Relaxed structures from a DFT study of hexafluoroacetylacetone (enol) adsorbed on bare rutile TiO2(110)

They can include metastable forms and reference structures, such as a clean host or a free molecule. Learned potentials proposed many of the starting structures, and made any amorphous part.

A slab (C5F6H14O80Ti36), relaxed in r2SCAN+rVV10 with the first 54 atoms held:
141
Lattice="10.9719 0 0 3.3121 10.4601 0 0 0 31" pbc="T T F"
H 0.693 0.504 5
H 3.074 2.247 5
H 5.455 3.991 5
H 7.835 5.734 5
H 10.216 7.477 5
H 12.597 9.221 5
H 6.201 1.511 5.433
O 2.484 1.582 5.391
O 4.865 3.325 5.391
H 8.581 3.255 5.433
H 10.962 4.998 5.433
O 7.245 5.068 5.391
H 2.371 6.741 5.433
O 9.626 6.812 5.391
H 4.751 8.485 5.433
O 12.007 8.555 5.391
H 7.132 10.228 5.433
O 3.415 10.299 5.391
O 6.676 0.872 6.001
O 9.057 2.615 6.001
O 11.438 4.358 6.001
O 2.846 6.102 6.001
O 5.227 7.845 6.001
O 7.608 9.588 6.001
Ti 0 0 7.27
Ti 5.486 0 7.27
O 9.032 0.152 7.27
O 4.321 1.591 7.27
Ti 2.381 1.743 7.27
Ti 7.867 1.743 7.27
O 11.413 1.895 7.27
O 6.701 3.335 7.27
Ti 4.761 3.487 7.27
Ti 10.247 3.487 7.27
O 2.821 3.639 7.27
O 9.082 5.078 7.27
Ti 1.656 5.23 7.27
Ti 7.142 5.23 7.27
O 5.202 5.382 7.27
O 11.463 6.821 7.27
Ti 4.037 6.973 7.27
Ti 9.523 6.973 7.27
O 7.583 7.125 7.27
O 2.871 8.565 7.27
Ti 6.417 8.717 7.27
Ti 11.903 8.717 7.27
O 9.963 8.869 7.27
O 5.252 10.308 7.27
O 6.676 0.872 8.538
O 9.057 2.615 8.538
O 11.438 4.358 8.538
O 2.846 6.102 8.538
O 5.227 7.845 8.538
O 7.608 9.588 8.538
O 2.404 1.732 9.293
O 4.777 3.477 9.3
O 7.166 5.221 9.29
O 9.561 6.976 9.303
O 11.92 8.697 9.321
O 3.318 10.435 9.298
Ti 1.188 0.821 10.418
Ti 8.402 6.113 10.429
O 8.637 0.707 10.544
O 4.742 1.031 10.55
O 11.013 2.435 10.526
Ti 3.588 2.597 10.467
O 7.12 2.774 10.545
O 2.43 4.179 10.543
Ti 5.99 4.35 10.456
O 9.503 4.507 10.545
O 4.815 5.929 10.541
O 7.196 7.681 10.539
O 5.679 9.743 10.546
Ti 9.089 2.595 10.576
O 11.887 6.244 10.582
Ti 10.789 7.855 10.591
O 3.302 7.993 10.573
O 9.563 9.422 10.556
Ti 13.061 9.527 10.558
Ti 7.63 9.564 10.607
Ti 6.69 0.859 10.674
Ti 11.461 4.342 10.675
Ti 2.873 6.082 10.679
Ti 5.244 7.828 10.678
O 2.392 1.739 11.832
O 4.771 3.487 11.833
O 7.144 5.233 11.816
O 9.519 6.947 11.836
O 3.356 10.457 11.824
O 11.92 8.718 11.859
O 6.686 0.877 12.539
O 9.075 2.599 12.497
O 11.459 4.306 12.527
O 2.89 6.065 12.534
O 5.257 7.832 12.536
O 7.621 9.597 12.519
Ti 2.401 1.732 13.622
Ti 4.794 3.462 13.629
Ti 7.163 5.229 13.604
Ti 3.339 10.447 13.615
Ti 9.562 6.951 13.658
Ti 7.975 1.796 13.806
O 9.958 8.815 13.844
O 9.107 0.156 13.852
O 4.331 1.606 13.927
O 6.699 3.34 13.888
O 9.057 5.072 13.886
O 11.452 6.815 13.856
O 7.61 7.065 13.926
O 2.896 8.608 13.95
Ti 8.727 10.368 13.882
O 11.467 1.849 13.96
Ti 10.308 3.505 13.995
O 2.875 3.58 13.971
Ti 1.694 5.223 13.996
O 5.248 5.317 13.978
Ti 4.055 6.941 14.012
Ti 6.4 8.671 14.003
Ti 11.933 8.721 14.006
O 5.259 10.337 13.951
O 9.045 2.617 15.029
O 7.641 9.571 15.05
O 6.755 0.826 15.146
O 11.45 4.364 15.074
O 2.845 6.107 15.078
O 5.244 7.823 15.086
O 11.695 8.78 15.839
F 9.563 6.749 15.994
H 8.517 1.817 16.491
C 6.922 0.715 16.566
C 10.658 8.744 16.659
F 6.202 2.979 16.754
F 4.656 1.463 16.862
O 8.201 1.023 16.97
C 9.917 9.786 17.045
C 10.268 7.346 17.063
C 5.931 1.732 17.19
F 11.305 6.561 17.288
H 9.068 9.626 17.693
F 9.436 7.292 18.091
F 6.02 1.73 18.52

A slab (C5F6H14O80Ti36), relaxed in r2SCAN+rVV10 with the first 54 atoms held:
141
Lattice="10.9719 0 0 3.3121 10.4601 0 0 0 31" pbc="T T F"
H 0.693 0.504 5
H 3.074 2.247 5
H 5.455 3.991 5
H 7.835 5.734 5
H 10.216 7.477 5
H 12.597 9.221 5
H 6.201 1.511 5.433
O 2.484 1.582 5.391
O 4.865 3.325 5.391
H 8.581 3.255 5.433
H 10.962 4.998 5.433
O 7.245 5.068 5.391
H 2.371 6.741 5.433
O 9.626 6.812 5.391
H 4.751 8.485 5.433
O 12.007 8.555 5.391
H 7.132 10.228 5.433
O 3.415 10.299 5.391
O 6.676 0.872 6.001
O 9.057 2.615 6.001
O 11.438 4.358 6.001
O 2.846 6.102 6.001
O 5.227 7.845 6.001
O 7.608 9.588 6.001
Ti 0 0 7.27
Ti 5.486 0 7.27
O 9.032 0.152 7.27
O 4.321 1.591 7.27
Ti 2.381 1.743 7.27
Ti 7.867 1.743 7.27
O 11.413 1.895 7.27
O 6.701 3.335 7.27
Ti 4.761 3.487 7.27
Ti 10.247 3.487 7.27
O 2.821 3.639 7.27
O 9.082 5.078 7.27
Ti 1.656 5.23 7.27
Ti 7.142 5.23 7.27
O 5.202 5.382 7.27
O 11.463 6.821 7.27
Ti 4.037 6.973 7.27
Ti 9.523 6.973 7.27
O 7.583 7.125 7.27
O 2.871 8.565 7.27
Ti 6.417 8.717 7.27
Ti 11.903 8.717 7.27
O 9.963 8.869 7.27
O 5.252 10.308 7.27
O 6.676 0.872 8.538
O 9.057 2.615 8.538
O 11.438 4.358 8.538
O 2.846 6.102 8.538
O 5.227 7.845 8.538
O 7.608 9.588 8.538
O 2.382 1.719 9.304
O 4.779 3.473 9.291
O 7.162 5.224 9.3
O 9.543 6.96 9.294
O 11.941 8.716 9.298
O 3.342 10.45 9.321
Ti 3.556 2.567 10.43
Ti 10.782 7.841 10.418
O 8.633 0.703 10.544
O 4.749 1.025 10.545
O 7.12 2.774 10.545
O 2.42 4.183 10.54
Ti 5.971 4.324 10.457
O 9.5 4.515 10.55
O 4.808 5.925 10.541
Ti 8.357 6.099 10.467
O 11.884 6.252 10.545
O 7.197 7.67 10.543
O 9.581 9.42 10.527
Ti 1.175 0.814 10.591
Ti 6.699 0.836 10.576
O 11.017 2.453 10.557
Ti 11.46 4.34 10.608
O 3.297 7.99 10.573
Ti 13.18 9.613 10.558
O 5.685 9.738 10.582
Ti 9.077 2.607 10.675
Ti 2.873 6.083 10.677
Ti 5.246 7.819 10.679
Ti 7.625 9.573 10.675
O 2.421 1.749 11.836
O 4.772 3.496 11.816
O 7.153 5.23 11.834
O 9.537 6.971 11.833
O 11.908 8.684 11.824
O 3.321 10.454 11.859
O 6.699 0.859 12.497
O 9.061 2.616 12.539
O 11.437 4.358 12.52
O 2.862 6.078 12.536
O 5.26 7.801 12.534
O 7.662 9.562 12.528
Ti 4.768 3.477 13.604
Ti 7.17 5.201 13.63
Ti 9.54 6.961 13.623
Ti 11.921 8.698 13.616
Ti 2.403 1.71 13.658
Ti 7.796 1.664 13.807
O 11.479 1.894 13.844
O 9.018 0.091 13.852
O 4.346 1.623 13.886
O 6.709 3.348 13.888
Ti 10.369 3.536 13.885
O 2.883 3.604 13.926
O 9.077 5.083 13.928
O 5.274 10.326 13.855
Ti 1.717 5.243 14.003
O 5.263 5.328 13.979
O 11.446 6.833 13.951
Ti 4.075 6.956 14.012
O 7.635 7.066 13.97
O 2.834 8.564 13.95
Ti 6.425 8.688 13.996
O 10.003 8.813 13.96
Ti 3.313 10.442 14.006
Ti 8.774 10.418 13.995
O 6.69 0.895 15.03
O 9.09 2.538 15.147
O 11.457 4.331 15.05
O 2.875 6.088 15.086
O 5.233 7.859 15.078
O 7.611 9.588 15.075
O 10.988 0.231 15.839
F 2.596 1.644 15.996
H 7.61 1.165 16.495
C 9.146 2.349 16.568
C 11.335 1.209 16.66
F 7.209 3.727 16.749
F 9.126 4.735 16.863
O 8.463 1.225 16.973
C 10.565 2.229 17.047
C 1.812 1.156 17.066
C 8.479 3.604 17.189
F 5.558 10.391 17.296
H 10.975 2.989 17.696
F 2.116 1.935 18.092
F 8.449 3.52 18.519

A slab (C5F6H14O80Ti36), relaxed in r2SCAN+rVV10 with the first 54 atoms held:
141
Lattice="10.9719 0 0 3.3121 10.4601 0 0 0 31" pbc="T T F"
H 0.693 0.504 5
H 3.074 2.247 5
H 5.455 3.991 5
H 7.835 5.734 5
H 10.216 7.477 5
H 12.597 9.221 5
H 6.201 1.511 5.433
O 2.484 1.582 5.391
O 4.865 3.325 5.391
H 8.581 3.255 5.433
H 10.962 4.998 5.433
O 7.245 5.068 5.391
H 2.371 6.741 5.433
O 9.626 6.812 5.391
H 4.751 8.485 5.433
O 12.007 8.555 5.391
H 7.132 10.228 5.433
O 3.415 10.299 5.391
O 6.676 0.872 6.001
O 9.057 2.615 6.001
O 11.438 4.358 6.001
O 2.846 6.102 6.001
O 5.227 7.845 6.001
O 7.608 9.588 6.001
Ti 0 0 7.27
Ti 5.486 0 7.27
O 9.032 0.152 7.27
O 4.321 1.591 7.27
Ti 2.381 1.743 7.27
Ti 7.867 1.743 7.27
O 11.413 1.895 7.27
O 6.701 3.335 7.27
Ti 4.761 3.487 7.27
Ti 10.247 3.487 7.27
O 2.821 3.639 7.27
O 9.082 5.078 7.27
Ti 1.656 5.23 7.27
Ti 7.142 5.23 7.27
O 5.202 5.382 7.27
O 11.463 6.821 7.27
Ti 4.037 6.973 7.27
Ti 9.523 6.973 7.27
O 7.583 7.125 7.27
O 2.871 8.565 7.27
Ti 6.417 8.717 7.27
Ti 11.903 8.717 7.27
O 9.963 8.869 7.27
O 5.252 10.308 7.27
O 6.676 0.872 8.538
O 9.057 2.615 8.538
O 11.438 4.358 8.538
O 2.846 6.102 8.538
O 5.227 7.845 8.538
O 7.608 9.588 8.538
O 2.422 1.746 9.307
O 4.775 3.475 9.324
O 7.141 5.21 9.303
O 9.543 6.965 9.295
O 11.923 8.703 9.301
O 3.338 10.448 9.294
Ti 1.254 0.881 10.431
Ti 8.326 6.063 10.422
O 8.641 0.69 10.526
O 11.029 2.446 10.532
O 9.501 4.514 10.54
O 11.878 6.259 10.547
O 7.19 7.671 10.544
Ti 10.736 7.818 10.466
O 9.576 9.414 10.536
Ti 13.129 9.582 10.457
Ti 6.695 0.847 10.602
O 4.75 1.021 10.569
Ti 3.636 2.632 10.578
O 7.125 2.764 10.561
O 2.418 4.187 10.563
Ti 5.928 4.304 10.553
Ti 11.457 4.339 10.62
O 4.806 5.935 10.563
O 3.291 8.004 10.554
O 5.679 9.744 10.557
Ti 9.076 2.601 10.677
Ti 2.869 6.093 10.674
Ti 5.249 7.83 10.676
Ti 7.626 9.57 10.676
O 2.383 1.715 11.841
O 7.177 5.239 11.828
O 9.537 6.971 11.835
O 11.919 8.709 11.838
O 3.321 10.454 11.825
O 4.776 3.486 11.872
O 6.721 0.838 12.507
O 9.095 2.584 12.511
O 11.418 4.357 12.514
O 2.843 6.114 12.528
O 5.243 7.844 12.534
O 7.642 9.561 12.533
Ti 0.014 0.011 13.613
Ti 7.177 5.199 13.619
Ti 9.53 6.973 13.623
Ti 11.923 8.706 13.63
Ti 2.42 1.724 13.653
O 2.82 3.593 13.848
O 9.066 0.109 13.942
O 4.307 1.596 13.871
Ti 7.806 1.669 13.864
O 11.435 1.85 13.922
O 6.737 3.363 13.854
Ti 4.764 3.521 13.94
Ti 10.354 3.529 13.915
O 5.278 5.37 13.914
O 5.223 10.322 13.931
O 9.084 5.105 13.954
Ti 1.703 5.255 13.982
O 11.454 6.855 13.959
Ti 4.059 6.992 14.002
O 7.639 7.084 13.962
O 2.853 8.598 13.967
Ti 6.427 8.695 14.008
O 10.009 8.824 13.968
Ti 8.78 10.428 13.989
O 6.685 0.9 15.038
O 11.455 4.347 15.047
O 9.078 2.595 15.086
O 2.887 6.069 15.067
O 5.243 7.839 15.084
O 7.611 9.6 15.081
O 4.729 3.45 15.847
H 8.67 2.947 15.911
F 2.465 1.72 16.058
C 4.485 2.716 16.872
O 7.335 3.306 16.906
C 3 2.45 17.111
F 2.318 3.583 17.17
C 6.81 2.416 17.561
C 5.404 2.189 17.727
F 8.992 1.546 17.951
F 7.339 0.157 18.131
F 2.757 1.736 18.201
C 7.72 1.426 18.329
H 5.073 1.518 18.505
F 7.646 1.675 19.65

A slab (C5F6H14O80Ti36), relaxed in r2SCAN+rVV10 with the first 54 atoms held:
141
Lattice="10.9719 0 0 3.3121 10.4601 0 0 0 31" pbc="T T F"
H 0.693 0.504 5
H 3.074 2.247 5
H 5.455 3.991 5
H 7.835 5.734 5
H 10.216 7.477 5
H 12.597 9.221 5
H 6.201 1.511 5.433
O 2.484 1.582 5.391
O 4.865 3.325 5.391
H 8.581 3.255 5.433
H 10.962 4.998 5.433
O 7.245 5.068 5.391
H 2.371 6.741 5.433
O 9.626 6.812 5.391
H 4.751 8.485 5.433
O 12.007 8.555 5.391
H 7.132 10.228 5.433
O 3.415 10.299 5.391
O 6.676 0.872 6.001
O 9.057 2.615 6.001
O 11.438 4.358 6.001
O 2.846 6.102 6.001
O 5.227 7.845 6.001
O 7.608 9.588 6.001
Ti 0 0 7.27
Ti 5.486 0 7.27
O 9.032 0.152 7.27
O 4.321 1.591 7.27
Ti 2.381 1.743 7.27
Ti 7.867 1.743 7.27
O 11.413 1.895 7.27
O 6.701 3.335 7.27
Ti 4.761 3.487 7.27
Ti 10.247 3.487 7.27
O 2.821 3.639 7.27
O 9.082 5.078 7.27
Ti 1.656 5.23 7.27
Ti 7.142 5.23 7.27
O 5.202 5.382 7.27
O 11.463 6.821 7.27
Ti 4.037 6.973 7.27
Ti 9.523 6.973 7.27
O 7.583 7.125 7.27
O 2.871 8.565 7.27
Ti 6.417 8.717 7.27
Ti 11.903 8.717 7.27
O 9.963 8.869 7.27
O 5.252 10.308 7.27
O 6.676 0.872 8.538
O 9.057 2.615 8.538
O 11.438 4.358 8.538
O 2.846 6.102 8.538
O 5.227 7.845 8.538
O 7.608 9.588 8.538
O 2.417 1.748 9.318
O 4.764 3.466 9.32
O 7.148 5.206 9.297
O 9.546 6.961 9.296
O 11.924 8.705 9.296
O 3.343 10.459 9.296
Ti 8.333 6.065 10.434
Ti 13.144 9.588 10.439
O 8.64 0.696 10.529
Ti 1.266 0.893 10.485
Ti 5.925 4.304 10.495
O 9.498 4.512 10.547
O 4.809 5.936 10.546
O 11.883 6.263 10.547
O 7.186 7.662 10.523
Ti 10.74 7.825 10.463
O 3.298 8.006 10.54
O 9.581 9.413 10.526
Ti 6.703 0.852 10.6
O 4.75 1.022 10.578
O 11.017 2.446 10.552
Ti 3.6 2.599 10.604
O 7.121 2.761 10.557
O 2.426 4.193 10.573
Ti 5.247 7.83 10.6
O 5.676 9.739 10.554
Ti 9.078 2.602 10.67
Ti 11.455 4.343 10.667
Ti 2.863 6.087 10.67
Ti 7.631 9.566 10.685
O 7.175 5.234 11.823
O 9.536 6.971 11.833
O 11.921 8.708 11.836
O 3.308 10.445 11.823
O 2.379 1.723 11.859
O 4.791 3.496 11.866
O 6.721 0.824 12.51
O 9.068 2.595 12.526
O 11.427 4.379 12.524
O 2.848 6.13 12.524
O 5.254 7.839 12.51
O 7.654 9.521 12.517
Ti 0.013 0.005 13.611
Ti 7.153 5.221 13.611
Ti 9.531 6.972 13.623
Ti 11.931 8.698 13.626
O 4.335 1.582 13.788
Ti 2.409 1.721 13.789
Ti 4.79 3.466 13.811
O 2.847 3.603 13.83
Ti 5.608 0.046 13.866
O 11.422 1.84 13.876
O 6.735 3.377 13.886
O 5.264 5.372 13.869
Ti 6.343 8.63 13.884
O 5.223 10.291 13.876
O 9.068 0.098 13.968
Ti 7.928 1.754 13.997
Ti 10.265 3.492 13.986
O 9.08 5.122 13.959
Ti 1.659 5.206 13.979
Ti 4.014 6.94 13.983
O 11.447 6.85 13.973
O 7.63 7.099 13.957
O 2.848 8.581 13.954
O 10 8.828 13.961
O 6.66 0.892 15.038
O 5.236 7.843 15.042
O 9.081 2.619 15.074
O 11.485 4.303 15.071
O 2.886 6.038 15.07
O 7.594 9.626 15.106
O 2.471 1.706 15.828
O 4.724 3.467 15.821
H 7.225 10.142 15.832
F 11.083 1.235 16.821
C 2.151 2.456 16.79
C 4.095 3.946 16.794
F 5.841 5.557 16.88
C 2.855 3.544 17.288
C 0.895 2.014 17.57
C 4.848 5.029 17.597
F 11.149 3.048 18.007
F 4.037 6.012 17.993
H 2.447 4.076 18.135
F 1.281 1.295 18.642
F 5.385 4.467 18.696
